Relaxed surfaces of PtCo3Be4 (P4/mmm)

Miller indices refer to the conventional cell with roughly a = 5.3 Å, c = 2.7 Å. A slab's termination, or an adsorbate's site, needn't be the most stable one. Unless it was free, the lattice is the bulk crystal's, which may come from another functional.

A (100) slab (16 Be, 12 Co and 4 Pt atoms), relaxed in r2SCAN with the first 16 atoms held:
32
Lattice="2.6456 0 0 0 10.6308 0 0 0 23.4431" pbc="T T F"
Be 1.323 1.41 9.61
Be 1.323 3.91 9.609
Be 1.323 6.726 9.61
Be 1.323 9.225 9.609
Pt 0 0.003 11.018
Co 0 2.661 11.018
Pt 0 5.319 11.018
Co 0 7.976 11.018
Be 1.323 1.412 12.426
Be 1.323 3.911 12.425
Be 1.323 6.727 12.426
Be 1.323 9.227 12.425
Co 0 0.004 13.675
Co 0 2.662 13.675
Co 0 5.319 13.675
Co 0 7.977 13.675
Be 1.323 1.305 7.308
Be 1.323 4.015 7.309
Be 1.323 6.62 7.308
Be 1.323 9.331 7.309
Co 0 2.66 8.344
Co 0 7.975 8.344
Co 0 0.003 8.364
Co 0 5.319 8.364
Be 1.323 1.407 14.953
Be 1.323 3.917 14.955
Be 1.323 6.722 14.953
Be 1.323 9.232 14.955
Pt 0 0.007 16.318
Pt 0 5.322 16.318
Co 0 2.664 16.407
Co 0 7.98 16.407

A (001) slab (32 Be, 24 Co and 8 Pt atoms, net moment 2.4 μB), relaxed in r2SCAN with the first 32 atoms held:
64
Lattice="7.516 0 0 0 7.5182 0 0 0 23.4797" pbc="T T F"
Pt 0 0 9.756
Co 3.758 0 9.756
Co 1.879 1.88 9.756
Co 5.637 1.88 9.756
Co 0 3.759 9.756
Pt 3.758 3.759 9.756
Co 1.879 5.639 9.756
Co 5.637 5.639 9.756
Be 1.99 0 11.078
Be 5.526 0 11.078
Be 3.758 1.767 11.078
Be 0 1.992 11.078
Be 1.768 3.759 11.078
Be 5.748 3.759 11.078
Be 0 5.526 11.078
Be 3.758 5.751 11.078
Pt 0 0 12.401
Co 3.758 0 12.401
Co 1.879 1.88 12.401
Co 5.637 1.88 12.401
Co 0 3.759 12.401
Pt 3.758 3.759 12.401
Co 1.879 5.639 12.401
Co 5.637 5.639 12.401
Be 1.99 0 13.724
Be 5.526 0 13.724
Be 3.758 1.767 13.724
Be 0 1.992 13.724
Be 1.768 3.759 13.724
Be 5.748 3.759 13.724
Be 0 5.526 13.724
Be 3.758 5.751 13.724
Pt 0.105 0 7.049
Co 3.749 0 7.025
Co 1.879 1.88 6.954
Co 0.009 3.759 7.025
Pt 3.653 3.759 7.049
Co 1.879 5.639 6.954
Co 5.637 1.88 7.144
Co 5.637 5.639 7.144
Be 5.584 0 8.435
Be 3.706 1.8 8.442
Be 0.052 1.959 8.442
Be 5.69 3.759 8.435
Be 0.052 5.559 8.442
Be 3.706 5.719 8.442
Be 1.988 0 8.506
Be 1.77 3.759 8.506
Co 3.758 0 15.03
Co 1.879 1.88 15.047
Co 5.637 1.88 15.042
Co 0 3.759 15.03
Co 1.879 5.639 15.047
Co 5.637 5.639 15.042
Pt 0 0 15.171
Pt 3.758 3.759 15.171
Be 5.511 0 16.147
Be 3.758 1.754 16.148
Be 0 2.005 16.148
Be 5.763 3.759 16.147
Be 0 5.513 16.148
Be 3.758 5.764 16.148
Be 2.005 0 16.15
Be 1.753 3.759 16.15

A (110) slab (16 Be, 12 Co and 4 Pt atoms, net moment 1.3 μB), relaxed in r2SCAN with the first 16 atoms held:
32
Lattice="2.6456 0 0 0 7.516 0 0 0 27.4892" pbc="T T F"
Be 1.323 0 10.869
Co 0 1.879 10.981
Co 0 5.637 10.981
Be 1.323 3.758 11.094
Pt 0 0 12.861
Be 1.323 1.99 12.861
Co 0 3.758 12.861
Be 1.323 5.526 12.861
Be 1.323 3.758 14.628
Co 0 1.879 14.741
Co 0 5.637 14.741
Be 1.323 0 14.853
Co 0 0 16.62
Be 1.323 1.768 16.62
Pt 0 3.758 16.62
Be 1.323 5.748 16.62
Co 0 1.834 7.234
Be 1.323 3.759 7.174
Co 0 5.682 7.232
Be 1.323 0 7.38
Pt 0 3.757 9.102
Be 1.323 5.742 9.149
Co 0 7.515 9.084
Be 1.323 1.77 9.152
Be 1.323 0.004 18.401
Co 0 1.869 18.474
Co 0 5.635 18.494
Be 1.323 3.735 18.596
Be 1.323 1.972 20.24
Be 1.323 5.63 20.262
Pt 0 0.026 20.373
Co 0 3.804 20.387

A (210) slab (40 Be, 30 Co and 10 Pt atoms), relaxed in r2SCAN with the first 28 atoms held:
80
Lattice="2.6456 0 0 0 23.7684 0 0 0 26.107" pbc="T T F"
Be 1.323 8.878 11.164
Be 1.323 20.762 11.164
Be 1.323 2.866 11.306
Be 1.323 14.75 11.306
Co 0 1.189 11.865
Co 0 7.131 11.865
Co 0 13.073 11.865
Co 0 19.015 11.865
Be 1.323 11.396 12.424
Be 1.323 23.281 12.424
Be 1.323 5.384 12.566
Be 1.323 17.268 12.566
Co 0 3.566 13.054
Pt 0 9.508 13.054
Co 0 15.45 13.054
Pt 0 21.392 13.054
Be 1.323 1.748 13.541
Be 1.323 13.632 13.541
Be 1.323 7.62 13.683
Be 1.323 19.504 13.683
Co 0 0.001 14.242
Co 0 5.943 14.242
Co 0 11.885 14.242
Co 0 17.827 14.242
Be 1.323 4.266 14.801
Be 1.323 16.151 14.801
Be 1.323 10.138 14.943
Be 1.323 22.022 14.943
Co 0 9.498 7.343
Co 0 21.382 7.343
Be 1.323 1.814 7.95
Be 1.323 7.587 7.873
Be 1.323 13.698 7.95
Be 1.323 19.471 7.873
Pt 0 11.874 8.244
Pt 0 23.759 8.244
Co 0 5.874 8.311
Co 0 17.758 8.311
Be 1.323 3.997 8.863
Be 1.323 15.882 8.863
Be 1.323 10.089 9.101
Be 1.323 21.973 9.101
Co 0 2.376 9.52
Co 0 8.336 9.454
Co 0 14.26 9.52
Co 0 20.22 9.454
Be 1.323 6.678 10.097
Be 1.323 18.562 10.097
Be 1.323 0.617 10.151
Be 1.323 12.501 10.151
Pt 0 4.756 10.685
Co 0 10.721 10.725
Pt 0 16.64 10.685
Co 0 22.606 10.725
Pt 0 2.35 15.403
Pt 0 14.235 15.403
Co 0 8.317 15.477
Co 0 20.201 15.477
Be 1.323 6.457 15.946
Be 1.323 18.341 15.946
Be 1.323 0.473 16.056
Be 1.323 12.357 16.056
Co 0 4.741 16.579
Co 0 16.625 16.579
Co 0 10.668 16.657
Co 0 22.552 16.657
Be 1.323 3.07 17.195
Be 1.323 14.954 17.195
Be 1.323 9.027 17.3
Be 1.323 20.911 17.3
Pt 0 7.1 17.812
Pt 0 18.984 17.812
Co 0 1.266 17.867
Co 0 13.15 17.867
Be 1.323 11.392 18.156
Be 1.323 23.277 18.156
Be 1.323 5.192 18.284
Be 1.323 17.076 18.284
Co 0 3.353 18.918
Co 0 15.237 18.918

A (201) slab (48 Be, 36 Co and 12 Pt atoms), relaxed in r2SCAN:
96
Lattice="9.1917 0 0 -3.0459 8.6743 0 0 0 23.707" pbc="T T F"
Pt 6.257 2.084 7.123
Be 3.894 2.21 7.068
Be 5.348 4.272 7.073
Pt 0.138 6.421 7.123
Be -2.225 6.547 7.068
Be -0.771 8.609 7.072
Co 9.103 0.054 7.211
Co 1.645 2.101 7.243
Be -0.632 2.251 7.177
Be 0.731 4.187 7.197
Co 2.985 4.391 7.211
Co 4.718 6.439 7.243
Be 2.44 6.588 7.177
Be 3.804 8.524 7.197
Co 4.563 0.019 7.294
Co 7.635 4.356 7.294
Co 3.133 1.04 8.971
Co 7.772 1.007 8.978
Co 0.026 3.229 9.005
Pt 4.63 3.231 9.013
Co 1.653 5.345 8.978
Co 6.206 5.377 8.971
Pt -1.489 7.568 9.013
Co 3.099 7.567 9.005
Be 5.491 1.019 9.132
Be 0.85 1.178 9.102
Be 2.232 3.146 9.105
Be 6.993 3.158 9.138
Be -0.628 5.356 9.132
Be 3.923 5.515 9.102
Be 0.874 7.495 9.138
Be 5.305 7.483 9.105
Be -0.728 2.238 10.82
Be 0.718 4.276 10.818
Be 2.345 6.575 10.82
Be 3.791 8.614 10.818
Co 6.155 2.147 10.923
Co -1.489 4.312 10.895
Pt 3.119 4.302 10.942
Co 0.036 6.484 10.924
Pt -3 8.639 10.942
Co 1.583 8.65 10.895
Be 2.436 0.02 10.963
Be 3.859 2.03 10.968
Co 1.569 2.142 10.959
Be 5.509 4.357 10.963
Be 6.932 6.367 10.968
Co 4.642 6.479 10.959
Be 5.286 1.017 12.744
Co 0.035 3.232 12.748
Be 6.936 3.345 12.739
Be -0.832 5.354 12.744
Co 3.108 7.569 12.748
Be 0.818 7.682 12.739
Co 3.093 1.062 12.812
Pt 7.677 1.072 12.765
Co 4.64 3.227 12.783
Pt 1.558 5.409 12.765
Co 6.166 5.399 12.812
Co -1.479 7.564 12.783
Be 0.886 1.098 12.889
Be 2.332 3.136 12.887
Be 3.959 5.435 12.889
Be 5.405 7.473 12.887
Be 2.232 0.018 14.575
Be -0.629 2.228 14.602
Be 3.803 2.216 14.569
Be 0.754 4.196 14.605
Be 5.304 4.355 14.575
Be 2.444 6.565 14.602
Be 6.876 6.553 14.569
Be 3.827 8.534 14.605
Co 9.142 0.03 14.729
Co 1.578 2.145 14.702
Pt 6.166 2.143 14.694
Co 7.663 4.334 14.736
Co 3.023 4.367 14.729
Pt 0.047 6.48 14.694
Co 4.651 6.482 14.702
Co 1.544 8.671 14.736
Co 3.16 1.018 16.413
Co 6.233 5.355 16.413
Co 7.811 0.983 16.496
Be 0.873 1.187 16.51
Be 2.236 3.124 16.53
Co -0.041 3.273 16.464
Co 1.692 5.32 16.496
Be 3.946 5.524 16.51
Be 5.309 7.461 16.53
Co 3.032 7.61 16.464
Be 5.448 1.102 16.634
Be 6.902 3.164 16.639
Pt 4.538 3.29 16.584
Be -0.671 5.439 16.634
Be 0.783 7.501 16.639
Pt -1.58 7.628 16.584

A (100) slab (32 Be, 24 Co and 8 Pt atoms, net moment 0.8 μB), relaxed in r2SCAN:
64
Lattice="2.6456 0 0 0 21.2616 0 0 0 24.8508" pbc="T T F"
Pt 0 15.976 7.127
Pt 0 21.24 7.195
Co 0 13.392 7.346
Co 0 18.596 7.306
Be 1.323 1.379 8.571
Be 1.323 11.761 8.563
Be 1.323 14.759 8.62
Be 1.323 17.229 8.597
Be 1.323 19.976 8.633
Be 1.323 4.028 8.693
Be 1.323 6.638 8.7
Be 1.323 9.283 8.718
Co 0 5.325 9.743
Co 0 13.24 9.652
Co 0 0.04 9.794
Co 0 2.68 9.75
Co 0 7.96 9.781
Co 0 10.597 9.764
Co 0 15.959 9.844
Co 0 18.6 9.772
Be 1.323 1.396 10.99
Be 1.323 3.969 10.977
Be 1.323 6.663 10.992
Be 1.323 9.256 11.015
Be 1.323 12.03 10.986
Be 1.323 14.467 11
Be 1.323 19.872 11.007
Be 1.323 17.381 11.067
Pt 0 0.017 12.42
Co 0 2.674 12.429
Pt 0 5.312 12.427
Co 0 7.962 12.429
Pt 0 10.635 12.427
Co 0 13.261 12.424
Pt 0 15.916 12.422
Co 0 18.622 12.424
Be 1.323 9.258 13.842
Be 1.323 14.467 13.846
Be 1.323 17.377 13.785
Be 1.323 19.871 13.838
Be 1.323 1.389 13.861
Be 1.323 3.97 13.877
Be 1.323 6.662 13.863
Be 1.323 12.03 13.867
Co 0 0.032 15.05
Co 0 15.953 15.003
Co 0 2.677 15.1
Co 0 5.322 15.112
Co 0 7.96 15.074
Co 0 10.597 15.091
Co 0 18.599 15.075
Co 0 13.243 15.193
Be 1.323 9.284 16.137
Be 1.323 4.026 16.161
Be 1.323 6.637 16.155
Be 1.323 14.754 16.231
Be 1.323 17.221 16.241
Be 1.323 19.979 16.219
Be 1.323 1.363 16.276
Be 1.323 11.772 16.281
Co 0 13.389 17.518
Co 0 18.598 17.536
Pt 0 15.974 17.718
Pt 0 21.237 17.663
